Relaxed structures: Fm-3m ZrN(100) on P63/mmc Re(10-10)

6 cells of ZrN(100) on 5 of Re(10-10), with [001] along [0001]; the film is strained by +0.1% and −2.9% in the plane and +0.7% along its normal. The learned potential PET-MAD placed the film on the substrate, for up to three pairs of terminations. DFT then relaxed up to 6 Å on each side of the interface, with the rest of the substrate held and the rest of the film rigid, and the same atoms of each slab alone.

The interface (36 N, 50 Re and 36 Zr atoms), relaxed in r2SCAN+rVV10:
122
Lattice="0 4.4478 0 -13.7549 0 0 0 0 38.4" pbc="T T F"
Re -11.003 3.332 7.069
Re -8.252 3.332 7.069
Re -5.501 3.332 7.069
Re -2.75 3.332 7.069
Re 0.001 3.332 7.069
Re -12.381 1.11 7.712
Re -9.63 1.11 7.712
Re -6.879 1.11 7.712
Re -4.128 1.11 7.712
Re -1.377 1.11 7.712
Re -12.38 3.332 9.291
Re -9.629 3.332 9.291
Re -6.878 3.332 9.291
Re -4.127 3.332 9.291
Re -1.376 3.332 9.291
Re -11.004 1.11 10.103
Re -8.253 1.11 10.103
Re -5.502 1.11 10.103
Re -2.751 1.11 10.103
Re 0 1.11 10.103
Re -11.004 3.336 11.711
Re -8.253 3.336 11.711
Re -5.502 3.336 11.711
Re -2.751 3.336 11.711
Re 0 3.336 11.711
Re -12.379 1.11 12.498
Re -9.621 1.111 12.485
Re -6.879 1.111 12.509
Re -4.125 1.111 12.509
Re -1.383 1.111 12.485
Re -12.379 3.335 14.046
Re -9.629 3.335 14.125
Re -6.923 3.335 14.102
Re -4.08 3.335 14.102
Re -1.375 3.335 14.125
Re -10.952 1.111 14.834
Re -5.502 1.111 14.795
Re -0.051 1.111 14.834
Re -8.297 1.111 14.982
Re -2.707 1.111 14.982
Re -5.502 3.334 16.394
Re -11.002 3.335 16.453
Re -0.001 3.335 16.452
Re -8.229 3.334 16.576
Re -2.775 3.334 16.577
Re -12.379 1.112 16.948
Re -6.87 1.11 17.084
Re -4.132 1.11 17.084
Re -9.807 1.109 17.545
Re -1.194 1.109 17.545
Zr -5.5 3.332 19.231
Zr -10.057 3.331 19.456
Zr -0.942 3.331 19.456
Zr -12.377 1.106 19.67
N -10.05 1.107 19.698
Zr -7.773 1.107 19.659
Zr -3.227 1.107 19.659
N -0.949 1.107 19.698
N -5.5 1.107 19.767
N -12.377 3.331 19.876
N -7.763 3.331 19.903
N -3.236 3.331 19.903
N -12.377 1.107 21.97
Zr -10.064 1.107 21.958
N -7.784 1.107 22.001
Zr -5.499 1.107 21.983
N -3.215 1.107 22.001
Zr -0.935 1.107 21.958
Zr -12.377 3.331 22.028
N -10.08 3.331 21.953
Zr -7.765 3.331 22.031
N -5.5 3.331 22.018
Zr -3.234 3.331 22.031
N -0.919 3.331 21.953
Zr -12.377 1.107 24.342
N -10.085 1.107 24.342
Zr -7.792 1.107 24.342
N -5.5 1.107 24.342
Zr -3.207 1.107 24.342
N -0.914 1.107 24.342
N -12.377 3.331 24.342
Zr -10.085 3.331 24.342
N -7.792 3.331 24.342
Zr -5.5 3.331 24.342
N -3.207 3.331 24.342
Zr -0.914 3.331 24.342
N -12.377 1.107 26.647
Zr -10.085 1.107 26.647
N -7.792 1.107 26.647
Zr -5.5 1.107 26.647
N -3.207 1.107 26.647
Zr -0.914 1.107 26.647
Zr -12.377 3.331 26.647
N -10.085 3.331 26.647
Zr -7.792 3.331 26.647
N -5.5 3.331 26.647
Zr -3.207 3.331 26.647
N -0.914 3.331 26.647
Zr -12.379 1.105 28.933
Zr -7.794 1.105 28.933
Zr -3.209 1.105 28.933
Zr -10.087 3.329 28.933
Zr -5.502 3.329 28.933
Zr -0.917 3.329 28.933
N -10.085 1.105 28.965
N -5.5 1.105 28.965
N -0.915 1.105 28.965
N -12.378 3.329 28.965
N -7.793 3.329 28.965
N -3.208 3.329 28.965
Zr -10.086 1.106 31.13
Zr -5.501 1.106 31.13
Zr -0.916 1.106 31.13
Zr -12.378 3.33 31.13
Zr -7.793 3.33 31.13
Zr -3.208 3.33 31.13
N -12.377 1.106 31.347
N -7.792 1.106 31.347
N -3.207 1.106 31.347
N -10.085 3.33 31.347
N -5.5 3.33 31.347
N -0.915 3.33 31.347

The strained slab of Fm-3m ZrN(100) alone (36 N and 36 Zr atoms), relaxed in r2SCAN+rVV10:
72
Lattice="0 4.4478 0 -13.7549 0 0 0 0 25.6" pbc="T T F"
N -10.075 1.076 6.971
N -5.49 1.076 6.971
N -0.905 1.076 6.971
N -12.367 3.3 6.971
N -7.782 3.3 6.971
N -3.197 3.3 6.971
Zr -12.367 1.076 7.143
Zr -7.782 1.076 7.143
Zr -3.197 1.076 7.143
Zr -10.075 3.3 7.143
Zr -5.49 3.3 7.143
Zr -0.905 3.3 7.143
N -12.367 1.076 9.331
N -7.782 1.076 9.332
N -3.197 1.076 9.331
N -10.075 3.3 9.331
N -5.49 3.3 9.332
N -0.905 3.3 9.331
Zr -10.075 1.076 9.36
Zr -5.49 1.076 9.36
Zr -0.905 1.076 9.36
Zr -12.368 3.3 9.36
Zr -7.782 3.3 9.36
Zr -3.198 3.3 9.36
Zr -12.367 1.076 11.647
N -10.075 1.076 11.647
Zr -7.782 1.076 11.647
N -5.49 1.076 11.647
Zr -3.197 1.076 11.647
N -0.905 1.076 11.647
N -12.367 3.3 11.647
Zr -10.075 3.3 11.647
N -7.782 3.3 11.647
Zr -5.49 3.3 11.647
N -3.197 3.3 11.647
Zr -0.905 3.3 11.647
N -12.367 1.076 13.953
Zr -10.075 1.076 13.953
N -7.782 1.076 13.953
Zr -5.49 1.076 13.953
N -3.197 1.076 13.953
Zr -0.905 1.076 13.953
Zr -12.367 3.3 13.953
N -10.075 3.3 13.953
Zr -7.782 3.3 13.953
N -5.49 3.3 13.953
Zr -3.197 3.3 13.953
N -0.905 3.3 13.953
Zr -12.369 1.074 16.238
Zr -7.784 1.074 16.238
Zr -3.199 1.074 16.238
Zr -10.077 3.298 16.238
Zr -5.492 3.298 16.238
Zr -0.907 3.298 16.238
N -10.075 1.074 16.271
N -5.49 1.074 16.271
N -0.905 1.074 16.271
N -12.368 3.298 16.271
N -7.783 3.298 16.271
N -3.198 3.298 16.271
Zr -10.076 1.075 18.436
Zr -5.491 1.075 18.436
Zr -0.906 1.075 18.436
Zr -12.368 3.299 18.436
Zr -7.783 3.299 18.436
Zr -3.199 3.299 18.436
N -12.368 1.075 18.652
N -7.783 1.075 18.652
N -3.198 1.075 18.652
N -10.075 3.299 18.652
N -5.49 3.299 18.652
N -0.905 3.299 18.652
